Relaxed structures: amorphous Zn54Ga21W20Sn5 oxide

A learned potential made each cell by melting and quenching, and DFT then relaxed it at 0 K.

A cell of the glass, with its volume free (Ga8O61Sn2W8Zn21), relaxed in r2SCAN+rVV10:
100
Lattice="11.0743 0 0 0 11.0743 0 0 0 11.0743" pbc="T T T"
O 1.025 5.095 0.111
Sn 10.82 6.521 0.313
W 8.557 10.807 0.277
O 4.854 5.386 0.601
O 1.262 10.241 0.6
O 6.897 0.13 0.803
Ga 2.248 0.744 0.781
O 9.085 5.588 0.911
Zn 8.124 7.388 0.94
O 4.827 2.403 1.027
Ga 0.98 3.55 1.022
O 10.17 7.876 1.681
O 9.64 10.948 1.683
Zn 11.035 9.575 1.907
O 10.579 2.952 1.966
O 6.591 7.174 2.128
O 7.256 4.304 2.438
Zn 9.256 4.272 2.382
O 2.881 0.739 2.461
O 2.162 3.558 2.489
Zn 3.756 2.396 2.828
W 6.57 5.744 3.231
O 10.271 5.529 3.498
Zn 9.689 7.339 3.524
Zn 0.405 2.952 3.642
O 0.996 9.445 3.556
O 2.202 6.436 3.848
O 3.538 8.749 3.754
Zn 1.884 0.118 3.936
O 4.985 5.234 3.906
O 6.112 10.406 4.048
Zn 2.754 4.63 4.055
O 9.064 8.922 4.36
O 7.715 6.189 4.517
W 1.93 8.078 4.485
O 3.742 2.96 4.685
O 9.301 3.313 4.713
Ga 7.765 10.119 4.684
O 0.718 1.434 4.826
O 8.776 0.642 4.973
O 6.629 2.671 4.99
O 0.163 7.405 5.141
Sn 4.636 9.712 5.109
O 1.06 4.081 5.231
Ga 10.897 5.495 5.218
O 3.141 11.006 5.404
W 8.206 2.396 5.746
Ga 5.048 3.836 5.669
Ga 10.475 0.477 5.751
O 5.227 7.974 5.942
O 2.473 8.416 6.144
Zn 9.923 8.629 6.108
O 0.175 10.08 6.345
Zn 3.747 1.467 6.43
O 6.242 5.064 6.413
Ga 0.943 2.648 6.543
O 3.912 5.471 6.469
Zn 8.151 5.497 6.522
O 7.426 9.8 6.501
O 9.983 5.551 6.78
O 10.25 1.943 6.928
O 4.975 10.587 7.05
W 5.373 6.603 7.097
Zn 1.942 10.372 7.075
O 4.867 2.759 7.181
O 8.015 3.484 7.212
O 7.7 1.106 7.389
O 2.048 1.324 7.486
Zn 2.431 5.413 7.598
O 7.162 6.916 7.63
W 6.6 10.689 7.872
O 1.331 3.791 7.971
O 9.48 8.68 7.965
Zn 6.393 2.667 8.292
O 1.158 6.413 8.422
Zn 11.046 7.764 8.385
Zn 10.825 4.976 8.542
Zn 9.38 2.192 8.698
O 4.653 6.783 8.705
O 2.18 9.45 8.797
Ga 8.173 7.868 9.046
Zn 2.148 2.472 9.136
O 6.843 9.364 9.057
O 5.989 0.879 9.206
O 9.607 3.852 9.519
O 3.743 3.598 9.727
O 9.768 6.748 9.684
O 9.099 0.72 9.973
O 6.57 3.747 10.009
Zn 8.295 5.021 10.244
O 7.187 6.807 10.331
W 2.443 9.178 10.527
Zn 5.319 7.064 10.589
O 1.217 7.883 10.84
O 3.479 10.934 10.758
W 5.001 3.79 10.936
O 3.947 8.324 10.95
O 8.621 9.069 10.911
Zn 5.261 0.459 10.958
O 1.582 2.174 10.959

A cell of the glass, with its volume free (Ga8O61Sn2W8Zn21), relaxed in r2SCAN+rVV10:
100
Lattice="11.0642 0 0 0 11.0642 0 0 0 11.0642" pbc="T T T"
O 3.575 6.389 0.14
O 8.241 0.575 0.204
Zn 6.425 0.79 0.212
Zn 4.679 7.931 0.214
Zn 0.942 1.015 0.363
O 9.525 3.651 0.43
O 2.405 10.503 0.409
O 4.481 3.734 0.537
O 6.206 6.62 0.559
Ga 7.91 7.406 0.617
O 0.372 5.932 0.782
Zn 0.663 9.108 1.035
O 10.712 10.728 0.981
O 4.771 0.9 1.271
Zn 2.647 3.398 1.363
W 9.962 5.122 1.364
Zn 2.153 6.548 1.48
O 4.735 9.189 1.629
O 8.667 8.688 1.679
W 3.68 10.616 1.663
Zn 9.078 10.736 1.965
O 1.746 1.752 2.075
O 8.584 6.178 2.129
O 1.903 8.355 2.312
O 2.323 4.911 2.459
O 7.543 0.455 2.903
O 10.47 4.432 2.901
O 3.058 10.933 3.321
Sn 8.906 7.84 3.515
O 3.328 2.961 3.692
O 4.768 5.537 3.693
O 10.84 7.215 3.669
O 9.372 9.835 3.845
W 1.791 1.607 3.939
O 7.006 8.753 3.949
O 0.458 0.381 4.002
W 3.299 4.788 4.146
Sn 1.495 8.149 4.341
W 7.25 10.499 4.34
Zn 0.107 5.389 4.437
O 0.791 2.944 4.628
O 2.014 6.179 4.644
O 5.637 11.02 4.797
Zn 3.841 10.561 5.2
Ga 10.343 10.649 5.243
O 8.654 6.993 5.316
O 3.12 8.772 5.297
O 2.65 1.084 5.494
O 0.201 9.07 5.74
O 8.959 3.018 5.819
O 6.616 4.541 5.756
O 8.315 10.871 5.807
O 3.502 4.379 5.936
Ga 10.839 2.882 6.247
O 10.965 4.805 6.239
Zn 7.165 6.383 6.412
O 10.533 0.967 6.542
Zn 9.901 7.848 6.502
O 6.38 1.961 6.843
W 7.515 3.422 6.815
Zn 3.967 8.614 7.113
O 5.997 7.863 7.197
O 4.238 10.61 7.217
Zn 2.572 0.682 7.427
Ga 2.781 3.557 7.359
O 1.163 2.597 7.53
Zn 8.376 0.662 7.592
Ga 5.306 0.884 7.934
O 7.765 4.958 7.873
Ga 0.408 5.47 7.86
O 11.016 7.254 8.036
O 8.442 7.81 7.987
O 3.777 2.19 8.072
O 6.812 10.501 8.112
Ga 10.993 0.489 8.327
O 2.12 4.94 8.431
O 1.472 10.64 8.449
O 8.342 2.462 8.467
O 2.931 7.934 8.508
W 6.852 8.779 8.581
O 9.532 10.458 8.553
Zn 1.282 8.774 8.822
O 10.545 4.533 9.103
O 4.999 5.26 9.182
Zn 3.209 6.264 9.258
Ga 9.724 7.585 9.444
Zn 0.785 3.234 9.519
Zn 8.683 4.635 9.526
O 5.475 8.67 9.703
O 5.393 1.135 9.757
O 10.834 1.538 9.864
Zn 3.86 2.16 10.106
O 7.998 8.68 10.194
Zn 8.997 2.07 10.308
O 11.002 8.633 10.319
Zn 9.494 10.235 10.472
O 7.015 4.163 10.639
O 9.042 6.298 10.643
O 2.139 2.59 10.717
W 5.496 5.023 10.862

A cell of the glass, with its volume free (Ga8O61Sn2W8Zn21), relaxed in r2SCAN+rVV10:
100
Lattice="10.8072 0 0 0 10.8072 0 0 0 10.8072" pbc="T T T"
O 9.492 3.881 0.128
W 3.455 7.766 0.526
Zn 3.895 10.765 0.645
O 1.233 3.027 0.761
O 8.079 7.828 0.844
O 10.45 6.432 0.889
Ga 6.637 6.604 0.863
O 1.952 10.768 0.89
W 0.286 4.508 1.081
Zn 7.96 3.471 1.299
O 5.415 7.74 1.621
O 9.798 9.815 1.614
Ga 8.256 0.096 1.715
Zn 1.827 1.688 1.919
O 6.869 5.064 1.947
Sn 9.708 7.847 2.046
O 2.976 8.008 2.22
O 8.254 1.807 2.317
Zn 0.851 10.091 2.35
O 1.47 5.132 2.388
O 4.429 10.549 2.496
O 9.946 4.045 2.578
Ga 5.59 9.16 2.792
O 7.317 9.829 2.944
O 3.358 2.187 3.004
O 4.387 5.107 3.092
O 0.558 8.338 3.104
O 0.537 1.011 3.277
Zn 9.839 2.174 3.374
Ga 2.678 5.206 3.745
W 6.092 5.061 3.809
O 9.27 7 3.809
Zn 2.951 8.51 4.055
W 3.861 0.929 4.179
Zn 9.406 4.924 4.24
O 7.645 4.183 4.29
O 6.401 6.728 4.278
O 2.553 10.365 4.397
O 5.62 1.003 4.46
O 4.849 8.859 4.563
Zn 7.306 0.115 4.661
O 2.271 6.818 4.701
Ga 0.392 7.325 4.676
Zn 7.915 7.75 4.954
Zn 0.621 10.697 5
O 9.304 0.251 5.097
O 10.047 2.913 5.334
O 2.523 4.324 5.36
O 5.374 4.279 5.357
O 10.753 5.612 5.479
O 3.362 1.691 5.743
O 0.505 8.829 5.825
O 7.025 9.276 5.807
Zn 0.85 3.727 5.985
O 7.571 1.904 6.08
W 9.28 1.567 6.481
Zn 3.929 3.418 6.498
Zn 6.772 3.595 6.538
W 5.179 8.746 6.45
O 0.609 1.053 6.609
Zn 2.728 6.16 6.595
O 8.729 7.42 6.696
O 3.375 8.168 6.715
Zn 10.275 6.311 7.19
Zn 8.461 9.306 7.237
O 5.835 7.241 7.271
Ga 1.632 8.681 7.291
O 5.076 10.178 7.372
O 7.624 4.8 7.686
O 9.133 0.136 7.756
O 5.44 2.611 7.801
O 1.379 3.168 7.832
O 3.636 5.001 7.832
O 1.174 6.992 7.941
O 9.352 2.583 8.074
W 1.52 1.313 8.267
Sn 7.58 6.699 8.283
O 1.748 10.158 8.323
O 3.147 1.558 8.913
O 7.549 8.615 8.863
O 9.51 6.106 8.976
Zn 8.816 4.167 9.145
Zn 2.376 4.255 9.195
Zn 4.854 5.527 9.184
Zn 9.187 1.159 9.503
O 0.373 1.179 9.645
W 5.337 2.447 9.611
Ga 0.272 6.918 9.842
O 10.313 8.722 9.811
O 6.533 6.059 9.914
O 6.932 3.04 10.207
O 4.148 3.665 10.157
O 1.06 5.173 10.209
Zn 1.017 9.866 10.241
Ga 8.566 9.084 10.282
O 5.208 0.92 10.501
O 1.808 7.925 10.528
O 4.24 9.098 10.458
O 8.139 0.06 10.654
O 3.937 6.145 10.795

A cell of the glass, with its volume free (Ga8O58Sn2W7Zn21), relaxed in r2SCAN+rVV10:
96
Lattice="10.824 0 0 0 10.824 0 0 0 10.824" pbc="T T T"
Zn 1.1 4.232 0.002
Ga 3.425 1.666 0.149
O 2.922 3.445 0.246
O 1.869 0.665 0.341
O 1.88 6.092 0.322
O 4.744 6.304 0.301
O 9.521 0.063 0.631
O 7.145 6.162 0.728
O 5.04 1.013 0.807
Zn 0.209 1.411 0.847
O 6.143 8.819 1.087
Zn 3.506 5.042 1.215
Zn 10.093 9.16 1.246
Zn 0.431 6.549 1.411
Zn 2.406 9.722 1.382
O 8.128 3.034 1.535
O 9.638 7.394 1.729
Zn 8.466 1.129 1.891
W 5.883 6.981 1.941
O 0.511 4.431 1.975
Sn 5.444 10.542 2.279
O 0.837 9.371 2.403
Ga 9.708 3.657 2.506
O 10.257 1.829 2.551
O 4.299 7.48 2.638
O 5.557 5.179 2.677
O 3.608 10.126 2.798
O 7.266 0.129 2.902
Zn 7.057 4.054 2.938
O 8.725 5.124 3.015
O 2.883 5.156 3.112
O 7.083 7.353 3.228
O 5.123 1.578 3.62
Sn 9.086 6.954 3.693
O 0.408 6.386 3.764
O 2.266 2.697 3.868
W 1.279 4.843 3.964
Zn 3.613 8.566 4.133
Zn 0.44 1.71 4.164
Zn 4.489 5.587 4.3
Ga 0.527 9.306 4.256
O 5.57 9.393 4.261
O 7.748 3.008 4.418
O 10.661 3.636 4.414
O 9.641 8.667 4.449
Zn 7.11 1.298 4.477
W 3.864 2.338 4.666
O 0.746 0.16 5.079
O 2.002 8.514 5.105
O 4.575 3.834 5.276
Zn 8.943 4.001 5.506
O 8.642 5.923 5.549
O 4.491 6.944 5.592
O 1.757 5.027 5.661
O 3.598 1.247 6.008
W 6.08 9.55 5.964
O 6.93 0.281 6.102
Zn 1.868 0.412 6.582
O 7.113 8.219 6.555
Zn 2.238 8.273 6.944
O 4.565 9.667 6.851
Ga 7.688 6.508 6.975
O 9.471 3.103 7.243
O 1.335 2.188 7.341
Ga 4.574 6.304 7.31
O 10.113 9.369 7.308
Zn 1.6 5.412 7.563
O 6.271 5.529 7.686
O 0.809 7.189 7.869
O 3.425 5.035 7.998
O 2.256 10.041 8.002
W 10.776 2.64 8.348
O 8.928 6.862 8.31
O 3.648 7.663 8.289
W 10.174 8.15 8.509
O 10.492 0.801 8.849
O 0.681 4.3 8.815
Ga 3.944 9.531 8.771
Zn 3.849 3.511 8.937
O 4.015 1.651 9.19
O 6.289 7.321 9.291
O 5.631 10.094 9.252
O 8.421 9.255 9.459
O 8.088 4.782 9.603
Ga 8.937 0.176 9.677
Zn 5.834 1.178 9.674
O 7.688 1.504 9.67
Zn 1.327 10.305 9.662
O 5.506 4.076 9.922
W 6.506 5.556 9.87
O 0.107 8.793 10.09
Ga 6.717 8.89 10.081
Zn 3.146 7.205 10.207
O 10.438 2.817 10.378
Zn 8.407 3.116 10.457
O 3.055 9.149 10.459

A cell of the glass, with its volume free (Ga8O61Sn2W8Zn21), relaxed in r2SCAN+rVV10:
100
Lattice="10.9397 0 0 0 10.9397 0 0 0 10.9397" pbc="T T T"
O 6.696 4.936 0.347
O 2.894 0.73 0.413
O 3.746 6.048 0.444
O 10.036 8.903 0.427
Ga 3.177 4.296 0.522
O 4.786 8.454 0.774
Zn 0.103 4.164 0.873
Zn 3.696 10.108 1.076
O 8.401 0.888 1.398
O 8.662 3.912 1.378
O 0.476 7.08 1.444
O 5.926 1.969 1.525
O 0.176 2.445 1.545
Zn 2.84 7.421 1.465
O 2.063 9.141 1.555
O 7.315 9.621 1.603
Zn 1.579 1.152 1.667
Ga 0.277 9.31 1.912
O 6.233 6.593 2.031
W 7.714 5.29 2.073
W 6.746 0.565 2.214
O 2.891 4.034 2.315
O 8.931 6.584 2.3
Ga 9.857 1.448 2.388
O 0.135 0.06 2.512
O 5.152 10.458 2.504
Sn 5.779 8.487 2.628
O 10.747 4.863 2.846
O 2.681 1.489 3.319
W 10.812 6.619 3.314
O 3.941 7.788 3.318
O 10.27 8.541 3.383
O 7.46 4.681 3.709
O 1.624 6.784 3.699
O 7.181 0.829 3.888
W 3.089 3.095 3.868
O 4.89 3.117 3.995
O 9.604 2.003 4.144
O 6.887 8.45 4.286
Zn 8.639 9.136 4.252
Zn 10.561 3.635 4.375
O 1.521 3.795 4.705
W 3.277 7.077 4.933
Zn 6.172 4.067 5.008
O 3.64 5.346 4.961
O 10.112 6.485 4.989
Ga 8.402 1.429 5.467
O 8.901 10.525 5.625
Zn 10.747 10.445 5.811
O 3.303 2.518 5.89
O 4.542 7.82 5.926
O 6.988 2.493 6.013
O 9.518 4.113 5.983
O 1.916 7.524 6.083
Zn 6.432 7.818 6.147
O 1.573 10.805 6.14
Zn 8.322 5.637 6.233
O 6.269 5.526 6.273
Zn 5.097 2.034 6.487
Zn 2.25 4.293 6.454
O 5.014 0.116 6.618
Zn 0.035 6.975 6.738
Ga 2.189 1.395 6.861
O 8.16 7.487 6.924
O 10.804 8.876 7.1
O 0.919 2.747 7.211
O 9.236 1.895 7.324
Zn 1.8 9.171 7.301
W 10.268 3.573 7.674
Ga 5.002 5.151 7.702
O 0.312 5.258 7.678
O 3.169 5.343 7.714
Zn 8.996 9.086 7.828
Zn 7.218 3.278 7.854
O 5.293 3.355 7.921
O 6.171 9.045 8.021
O 8.514 4.767 8.245
W 4.837 10.194 8.176
O 3.114 0.954 8.346
O 3.375 9.155 8.326
Zn 7.7 6.716 8.74
O 5.756 6.247 8.972
Zn 8.595 1.109 9.136
Zn 1.866 5.463 9.08
O 9.591 7.581 9.166
O 10.205 3.147 9.416
O 8.513 10.216 9.36
O 5.212 0.25 9.688
O 7.531 2.547 9.694
O 1.303 7.271 9.737
Ga 3.723 1.506 9.952
Zn 8.617 4.127 10.262
O 4.242 3.175 10.497
O 7.391 7.621 10.529
O 1.595 4.358 10.599
W 10.669 7.222 10.558
Zn 6.112 3.048 10.846
O 10.021 5.548 10.761
Sn 5.6 6.721 10.916
Ga 8.193 9.242 10.914

A cell of the glass, with its volume free (Ga8O61Sn2W8Zn21), relaxed in r2SCAN+rVV10:
100
Lattice="11.0014 0 0 0 11.0014 0 0 0 11.0014" pbc="T T T"
O 3.102 3.661 0.047
Zn 1.306 4.49 0.367
O 3.333 0.733 0.533
O 9.201 9.437 0.572
O 3.649 7.998 0.668
O 9.304 6.506 0.803
W 10.926 10.002 0.77
O 0.839 2.7 0.865
Zn 1.797 7.431 0.851
O 4.986 5.383 1.021
Sn 10.036 2.052 1.238
Zn 6.869 4.154 1.155
O 8.929 3.737 1.28
W 5.123 7.218 1.304
Zn 6.764 0.957 1.731
O 1.501 5.738 1.743
O 6.46 8.351 1.742
Zn 8.342 7.939 1.765
O 0.622 8.655 1.785
O 5.231 10.772 1.808
O 0.207 0.31 1.938
Zn 4.018 3.822 1.932
O 5.773 2.703 2.053
O 8.578 1.06 2.225
W 3.736 0.591 2.527
O 7.278 5.661 2.463
O 2.886 2.281 2.576
Ga 8.759 4.648 2.919
O 4.548 7.063 3.096
O 2.654 10.362 3.093
O 10.408 2.335 3.37
O 9.151 8.308 3.44
Ga 0.901 5.53 3.493
Zn 1.323 2.311 3.81
Zn 0.011 8.411 3.767
O 7.864 3.334 3.922
Zn 5.983 5.928 3.892
O 4.795 4.328 3.989
O 10.118 5.187 4.016
O 4.607 1.058 4.09
O 7.105 0.876 4.183
W 8.929 1.419 4.168
Sn 5.97 2.68 4.158
O 1.383 7.13 4.193
O 1.572 4.122 4.45
Zn 3.204 7.59 4.44
Zn 8.165 9.288 4.616
O 9.522 10.86 4.693
O 0.772 9.618 5.087
O 1.928 1.14 5.244
Zn 3.29 4.265 5.218
O 7.02 7.008 5.178
O 3.553 9.247 5.345
Zn 10.063 4.159 5.699
W 2.19 10.418 5.714
Zn 5.866 0.214 5.789
O 9.08 2.276 5.794
O 3.636 6.161 5.934
O 5.874 2.341 6.137
O 7.278 9.938 6.164
O 8.563 5.238 6.583
O 9.216 8.172 6.643
W 7.945 6.881 6.697
O 4.176 0.277 6.821
O 3.244 3.488 6.985
Ga 4.391 2.082 7.241
O 10.761 3.347 7.326
Ga 8.715 9.955 7.35
Ga 9.612 1.935 7.547
O 1.89 10.198 7.509
O 10.123 0.117 7.606
W 3.436 6.109 7.746
Zn 1.541 3.365 7.933
O 6.568 7.226 7.875
Zn 3.755 9.773 8.066
O 3.434 7.8 8.209
O 1.912 5.413 8.318
O 8.128 1.625 8.525
O 4.822 5.331 8.625
Zn 0.698 0.169 8.781
O 4.956 2.178 9.017
O 8.766 6.457 8.953
O 8.013 9.495 8.998
O 1.721 1.796 9.086
Ga 6.453 8.567 9.3
Zn 6.792 5.743 9.424
O 5.112 9.771 9.363
Ga 6.758 2.265 9.462
Zn 4.579 3.922 9.937
O 10.777 4.671 10.145
Zn 8.391 10.993 10.15
O 6.668 3.986 10.196
W 10.072 6.295 10.221
O 0.475 7.389 10.224
O 1.017 10.084 10.36
O 6.173 7.206 10.526
Zn 4.951 0.079 10.701
O 10.038 0.793 10.666
O 6.766 0.917 10.764
Ga 2.208 1.982 10.832
